Relaxed surfaces of Sm2Ru3Ge5 (P4/mnc)

Miller indices refer to the conventional cell with roughly a = 11.0 Å, c = 5.8 Å. A slab's termination, or an adsorbate's site, needn't be the most stable one. Unless it was free, the lattice is the bulk crystal's, which may come from another functional.

A (301) slab (80 Ge, 48 Ru and 32 Sm atoms), relaxed in r2SCAN:
160
Lattice="11.0103 0 0 0 20.6438 0 0 0 28.1357" pbc="T T F"
Ge 0.006 5.427 7.886
Ge 5.499 15.749 7.886
Ge 2.064 2.096 8.18
Ge 3.441 12.418 8.18
Ge 2.02 6.872 8.4
Ge 3.485 17.194 8.4
Ge 5.602 3.028 8.452
Ge 10.913 13.35 8.452
Sm 10.432 8.557 8.588
Sm 6.084 18.879 8.588
Ru 0.055 3.13 8.783
Ge 7.721 9.94 8.802
Ru 5.45 13.452 8.783
Ge 8.794 20.262 8.802
Sm 8.091 4.929 8.857
Sm 8.424 15.251 8.857
Ge 2.402 9.371 8.972
Ge 3.104 19.693 8.972
Ru 7.023 1.226 9.223
Ru 4.063 1.278 9.189
Ru 9.493 11.548 9.223
Ru 1.442 11.6 9.189
Ru 6.863 7.991 9.77
Ru 9.652 18.313 9.77
Ru 3.881 7.718 9.939
Ru 1.624 18.04 9.939
Sm 2.904 4.324 10.022
Sm 2.601 14.646 10.022
Ge 9.111 2.173 10.092
Ge 5.528 5.833 10.073
Ge 7.404 12.495 10.092
Ge 10.988 16.155 10.073
Sm 0.738 0.396 10.292
Ru 10.909 5.636 10.324
Sm 4.767 10.718 10.292
Ru 5.606 15.958 10.324
Ge 8.946 7.135 10.66
Ge 7.57 17.457 10.66
Ge 10.902 10.305 10.837
Ge 5.613 20.627 10.837
Ge 0.346 3.354 11.144
Ge 1.875 6.967 11.139
Ge 5.159 13.676 11.144
Ge 3.63 17.289 11.139
Sm 6.294 3.049 11.54
Sm 10.221 13.371 11.54
Ge 3.58 1.51 11.583
Ge 1.925 11.832 11.583
Ge 9.062 4.623 11.83
Ge 5.475 8.128 11.804
Ge 7.454 14.945 11.83
Ge 0.03 18.45 11.804
Ru 10.826 8.064 11.896
Sm 8.16 9.829 11.898
Ru 5.69 18.386 11.896
Sm 8.355 20.151 11.898
Ru 7.063 6.186 12.099
Ru 9.452 16.508 12.099
Ru 4.081 6.04 12.302
Ru 1.424 16.362 12.302
Ru 9.642 2.321 12.678
Ru 6.873 12.643 12.678
Ru 1.567 2.182 12.928
Ru 3.938 12.504 12.928
Ge 3.633 3.684 13.043
Ge 1.872 14.006 13.043
Sm 2.856 9.016 13.117
Sm 2.649 19.338 13.117
Ge 0 0.277 13.324
Ru 5.482 0.284 13.3
Ru 0.023 10.606 13.3
Ge 5.505 10.599 13.324
Sm 0.855 5.381 13.386
Ge 9.078 6.989 13.399
Sm 4.651 15.703 13.386
Ge 7.437 17.311 13.399
Ge 7.485 1.686 13.775
Ge 9.03 12.008 13.775
Ge 5.79 5.025 13.862
Ge 10.726 15.347 13.862
Ge 0.285 8.324 14.274
Ge 5.22 18.646 14.274
Ge 3.525 1.341 14.361
Ge 1.98 11.663 14.361
Ge 3.573 6.359 14.737
Sm 6.36 7.968 14.75
Ge 1.932 16.681 14.737
Sm 10.156 18.29 14.75
Ge 0 2.75 14.812
Ru 5.528 2.742 14.835
Ge 5.505 13.072 14.812
Ru 10.988 13.064 14.835
Sm 8.361 4.333 15.019
Sm 8.154 14.655 15.019
Ge 9.138 9.665 15.093
Ge 7.377 19.987 15.093
Ru 9.443 0.845 15.207
Ru 7.072 11.167 15.207
Ru 1.368 0.706 15.458
Ru 4.137 11.028 15.458
Ru 9.586 7.308 15.834
Ru 6.929 17.63 15.834
Ru 1.558 7.162 16.037
Ru 3.947 17.484 16.037
Sm 2.655 3.519 16.238
Ru 5.321 5.285 16.239
Sm 2.85 13.841 16.238
Ru 0.185 15.607 16.239
Ge 10.98 5.221 16.332
Ge 3.557 8.726 16.306
Ge 5.536 15.543 16.332
Ge 1.948 19.048 16.306
Ge 7.431 1.517 16.553
Sm 0.789 10.299 16.596
Ge 9.085 11.839 16.553
Sm 4.716 20.621 16.596
Ge 7.38 6.382 16.996
Ge 5.852 9.995 16.992
Ge 9.135 16.704 16.996
Ge 10.664 20.317 16.992
Ge 5.397 3.043 17.299
Ge 0.108 13.365 17.299
Ge 3.441 6.214 17.476
Ge 2.065 16.536 17.476
Sm 10.273 2.631 17.843
Ru 5.404 7.712 17.811
Sm 6.243 12.953 17.843
Ru 0.101 18.034 17.811
Ge 1.899 0.854 18.044
Ge 3.606 11.176 18.044
Ge 0.023 7.516 18.063
Sm 8.409 9.025 18.113
Ge 5.483 17.838 18.063
Sm 8.106 19.347 18.113
Ru 9.386 5.631 18.197
Ru 7.129 15.953 18.197
Ru 1.358 5.357 18.366
Ru 4.147 15.679 18.366
Ru 6.947 1.749 18.947
Ru 3.988 1.801 18.912
Ru 1.517 12.123 18.912
Ru 9.569 12.071 18.947
Ge 7.907 3.978 19.163
Ge 8.609 14.3 19.163
Ge 2.216 3.409 19.334
Sm 2.586 8.42 19.279
Ge 3.289 13.731 19.334
Sm 2.919 18.742 19.279
Ru 5.56 10.219 19.353
Ru 10.956 20.541 19.353
Sm 4.926 4.792 19.547
Sm 0.579 15.113 19.547
Ge 5.408 -0.001 19.684
Ge 7.525 6.476 19.736
Ge 0.097 10.321 19.684
Ge 8.991 16.798 19.736
Ge 8.946 0.931 19.955
Ge 7.569 11.253 19.955
Ge 5.512 7.922 20.249
Ge 11.004 18.244 20.249

A (221) slab (80 Ge, 48 Ru and 32 Sm atoms), relaxed in r2SCAN with the first 62 atoms held:
160
Lattice="15.571 0 0 7.7855 14.0051 0 0 0 29.0871" pbc="T T F"
Ge 5.067 1.675 12.017
Sm 14.285 1.609 12.115
Sm 13.195 8.483 12.308
Ge 10.042 1.419 12.4
Ge 15.571 6.534 12.551
Ge 7.785 6.583 12.584
Ge 8.953 13.561 12.567
Ru 11.678 13.561 12.567
Ge 14.404 13.561 12.567
Ru 19.464 13.561 12.567
Ge 17.828 11.699 12.735
Sm 5.41 4.634 12.827
Sm 6.5 11.508 13.02
Ge 12.853 11.442 13.118
Ru 5.708 7.855 13.248
Ge 19.464 9.627 13.215
Ru 15.416 11.343 13.268
Ru 15.726 4.194 13.485
Ge 11.678 5.91 13.538
Ru 9.863 7.682 13.505
Ge 2.718 4.095 13.634
Sm 9.071 4.029 13.733
Sm 10.161 10.902 13.926
Ge 13.314 3.838 14.018
Ge 1.167 1.976 14.185
Ru 3.893 1.976 14.185
Ge 6.618 1.976 14.185
Ru 11.678 1.976 14.185
Ge 7.785 8.954 14.169
Ge 15.571 9.002 14.202
Ge 13.314 0.113 14.353
Sm 17.946 7.054 14.445
Sm 16.857 13.928 14.638
Ge 10.504 13.862 14.736
Ge 19.464 12.046 14.833
Ru 17.648 10.274 14.865
Ru 7.941 13.762 14.885
Ru 7.63 6.614 15.103
Ru 13.494 10.101 15.123
Ge 11.678 8.329 15.156
Ge 5.067 6.514 15.252
Sm 14.285 6.448 15.351
Sm 13.195 13.322 15.544
Ge 10.042 6.257 15.636
Ru 3.893 4.395 15.803
Ge 6.618 4.395 15.803
Ru 11.678 4.395 15.803
Ge 16.738 4.395 15.803
Ge 7.785 11.422 15.82
Ge 15.571 11.373 15.787
Ge 10.042 2.532 15.971
Sm 5.41 9.473 16.063
Sm 14.285 2.342 16.256
Ge 5.067 2.276 16.354
Ge 11.678 0.46 16.451
Ru 7.63 2.176 16.503
Ru 21.279 12.693 16.483
Ru 15.726 9.033 16.721
Ru 9.863 12.521 16.741
Ge 11.678 10.748 16.774
Ge 18.289 8.933 16.87
Sm 9.071 8.867 16.969
Ge 7.874 13.482 7.777
Sm 10.186 11.541 8.149
Ru 2.146 0.663 8.609
Ge 3.964 2.138 8.565
Ge 12.937 10.692 8.712
Ge 19.436 12.688 8.675
Ru 13.543 0.401 8.792
Ge 17.998 10.619 9.013
Ru 15.459 10.744 8.956
Sm 6.543 11.036 8.961
Ge 9.075 8.791 9.149
Ge 11.27 1.198 9.18
Ge 15.568 1.729 9.195
Ge 14.427 8.575 9.206
Sm 12.997 3.611 9.272
Ge 7.746 1.763 9.37
Ge 17.714 6.826 9.36
Ru 11.692 8.648 9.406
Ru 19.395 8.583 9.583
Sm 13.337 13.829 9.606
Ge 12.932 6.563 9.754
Sm 6.493 6.842 9.847
Ru 5.572 3.069 10.056
Ge 3.951 4.863 10.122
Ru 15.414 6.577 10.127
Ru 7.986 13.311 10.309
Ru 9.9 2.74 10.357
Ge 10.585 13.296 10.434
Sm 16.869 13.263 10.469
Ge 7.818 4.122 10.57
Sm 10.214 6.104 10.77
Ge 8.963 11.069 10.847
Ge 21.047 13.116 10.808
Ge 15.57 4.141 10.907
Ru 11.705 11.123 10.922
Ru 19.524 11.117 10.992
Ge 14.381 11.329 10.975
Ge 5.582 9.317 11.126
Sm 2.313 2.235 11.237
Sm 16.835 9.172 11.276
Ge 10.482 9.024 11.478
Ru 17.634 5.435 11.617
Ge 19.472 7.159 11.594
Ru 7.949 8.923 11.662
Ru 7.579 1.849 11.915
Ru 13.497 5.207 11.877
Ge 11.588 3.558 11.988
Sm 2.33 1.757 17.131
Ge 13.346 8.685 17.291
Ge 6.596 6.656 17.421
Ru 3.875 6.839 17.405
Ru 11.716 6.859 17.357
Ge 7.784 13.816 17.427
Ge 15.566 13.84 17.383
Ge 13.329 4.945 17.546
Ge 16.729 6.808 17.521
Sm 17.958 11.884 17.678
Sm 9.039 4.728 17.893
Ge 2.786 4.656 17.984
Ru 9.877 1.064 18.085
Ru 15.777 4.569 18.062
Ge 11.575 2.921 18.18
Ru 5.714 0.901 18.341
Ru 7.615 11.474 18.328
Ge 11.689 13.215 18.379
Ge 20.663 11.389 18.48
Sm 14.331 11.252 18.681
Sm 5.515 4.092 18.76
Ge 9.995 11.085 18.818
Ru 11.637 9.293 19.011
Ru 19.425 9.287 19.04
Ge 7.82 2.219 19.059
Ge 16.679 8.972 19.054
Sm 13.09 0.348 19.201
Ge 10.159 7.3 19.274
Ge 6.456 9.398 19.255
Ge 15.536 2.16 19.383
Sm 14.237 7.026 19.53
Ru 7.648 7.315 19.501
Ru 13.55 3.628 19.574
Ge 11.634 5.2 19.641
Ge 5.103 7.159 19.62
Ru 2.14 3.192 19.77
Ru 15.704 13.764 19.814
Ge 3.95 1.691 19.901
Sm 9.157 13.539 20.176
Ge 18.16 13.798 20.153
Sm 17.914 6.46 20.301
Ru 11.732 11.766 20.38
Ru 19.472 11.77 20.547
Ge 15.669 4.494 20.608
Ge 13.382 13.55 20.595
Ge 22.051 11.737 20.789
Ge 16.651 11.801 20.818
Sm 8.885 9.523 20.869
Ge 13.145 9.727 20.873
Ru 15.609 9.655 21.063
Ge 18.2 9.691 21.126

A (311) slab (80 Ge, 48 Ru and 32 Sm atoms), relaxed in r2SCAN:
160
Lattice="12.4543 0 0 4.2927 18.962 0 0 0 27.9596" pbc="T T F"
Ge 1.496 3.567 7.758
Ge 2.087 7.345 7.994
Ge 12.119 7.852 8.062
Ru 12.547 1.748 8.34
Ge 4.523 10.83 8.314
Ge 1.7 0.105 8.373
Ge 10.674 10.013 8.367
Ge 14.964 15.055 8.641
Ge 11.223 14.569 8.687
Sm 13.821 10.393 8.844
Ru 2.777 5.172 8.926
Ge 8.974 5.413 8.852
Ru 4.856 14.486 8.924
Ru 9.793 7.803 9.021
Ru 10.686 12.256 9.136
Sm 7.809 10.291 9.16
Ge 15.452 18.831 9.317
Sm 11.868 5.015 9.394
Ge 6.062 2.816 9.508
Ge 3.198 12.691 9.642
Ru 13.244 13.499 9.64
Sm 8.236 14.387 9.556
Sm 12.831 17.184 9.626
Ru 7.678 18.118 9.62
Sm 4.579 7.928 9.656
Ge 5.926 12.504 9.698
Sm 9.083 2.561 9.832
Ge 5.992 16.417 9.989
Ge 9.857 16.963 10.05
Sm 2.826 2.273 10.144
Ge 7.611 7.353 10.078
Ru 5.907 0.577 10.173
Ru 15.958 16.591 10.24
Ru 6.965 4.923 10.28
Ru 13.923 7.315 10.392
Ge 11.995 2.02 10.638
Ge 4.535 4.93 10.733
Ge 11.479 7.692 10.729
Ru 4.41 10.873 10.949
Ge 12.098 11.536 10.946
Ge 1.813 4.993 11.11
Ge 9.504 12.027 11.219
Ru 9.559 5.95 11.283
Ge 2.56 9.33 11.323
Ge 14.183 15.013 11.289
Ge 7.957 0.519 11.527
Ge 6.31 9.406 11.739
Ru 14.714 18.886 11.691
Ru 7.083 11.771 11.786
Sm 11.156 14.604 11.781
Ru 7.969 16.377 11.833
Ge 8.454 18.912 11.779
Ru 12.71 9.38 12.009
Sm 5.039 14.398 11.961
Ge 10.739 3.876 12.075
Sm 5.471 18.515 12.189
Ge 8.081 4.154 12.306
Ge 3.253 6.911 12.333
Sm 9.29 8.918 12.361
Ru 10.552 17.717 12.425
Ru 0.75 3.258 12.469
Sm 5.809 2.428 12.636
Sm 14.422 12.056 12.594
Ge 8.147 13.968 12.627
Ge 15.665 16.815 12.671
Ge 13.002 17.095 12.754
Sm 6.327 6.601 12.901
Ru 3.362 4.52 13.063
Ge 2.8 2.036 13.234
Ru 9.067 2.045 13.171
Sm 12.461 6.398 13.152
Ru 4.228 9.078 13.235
Ru 11.182 11.498 13.246
Ge 11.499 1.532 13.261
Ge 4.971 11.523 13.276
Ge 9.255 6.091 13.777
Ge 8.76 11.612 13.759
Ru 14.214 15.027 13.768
Ge 9.472 15.974 13.817
Ge 14.296 9.059 13.969
Ge 6.744 16.079 13.991
Ge 11.568 9.163 14.143
Ge 7.492 0.084 14.182
Ru 6.826 10.111 14.192
Ge 12.28 13.525 14.201
Ge 1.492 4.14 14.726
Ge 5.248 4.644 14.699
Ge 3.614 13.615 14.684
Ru 9.858 13.639 14.713
Ru 4.358 16.06 14.724
Ru 7.681 4.131 14.789
Sm 8.579 18.74 14.807
Ru 0.931 1.655 14.897
Sm 14.713 18.537 15.059
Ge 8.037 8.043 15.206
Sm 10.938 3.748 15.324
Ge 5.375 8.323 15.289
Ge 12.893 11.17 15.333
Sm 6.618 13.082 15.366
Ru 3.543 2.917 15.49
Ru 10.488 7.421 15.534
Sm 11.75 16.22 15.598
Ge 5.332 18.226 15.627
Ge 8.666 2.021 15.654
Sm 3.114 6.622 15.771
Ge 6.008 2.3 15.885
Sm 3.546 10.739 15.999
Ru 8.33 15.757 15.951
Ru 13.071 8.761 16.127
Ge 12.585 6.225 16.18
Sm 9.884 10.534 16.179
Ru 13.956 13.366 16.174
Ge 14.73 15.731 16.221
Ru 6.326 6.252 16.268
Ge 8.79 5.657 16.432
Ge 6.026 15.808 16.637
Ru 7.188 0.226 16.677
Ge 6.856 10.125 16.67
Ge 11.536 13.11 16.74
Ge 2.48 1.183 16.85
Ge 8.942 13.602 17.013
Ru 4.176 14.264 17.01
Ge 12.212 1.246 17.227
Ge 9.561 17.445 17.23
Ge 4.752 4.155 17.322
Ru 7.116 17.822 17.568
Ru 9.782 1.252 17.679
Ru 5.082 8.547 17.719
Sm 1.467 3.903 17.815
Ru 10.84 5.598 17.787
Ge 11.183 8.174 17.91
Ge 13.429 17.785 17.882
Ge 2.594 8.72 17.97
Sm 7.664 3.615 18.127
Ru 13.362 7.02 18.34
Sm 8.209 7.953 18.334
Ru 7.796 11.639 18.32
Ge 5.388 12.446 18.317
Ge 15.114 12.633 18.262
Sm 4.006 17.21 18.303
Sm 12.803 10.75 18.404
Ge 10.685 3.36 18.452
Sm 4.879 1.16 18.565
Ge 5.587 6.307 18.643
Ru 10.354 12.881 18.823
Sm 13.231 14.846 18.799
Ru 11.247 17.335 18.939
Ru 1.516 1.003 19.033
Ru 3.73 10.652 19.035
Ge 7.773 0.762 19.108
Sm 7.218 14.745 19.115
Ge 6.076 10.083 19.319
Ge 9.817 10.568 19.272
Ru 4.2 4.428 19.62
Ge 2.592 6.07 19.586
Ge 4.062 14.308 19.645
Ge 10.366 15.125 19.593
Ge 8.921 17.285 19.898
Ge 6.498 17.792 19.965
Ge 2.797 2.609 20.201
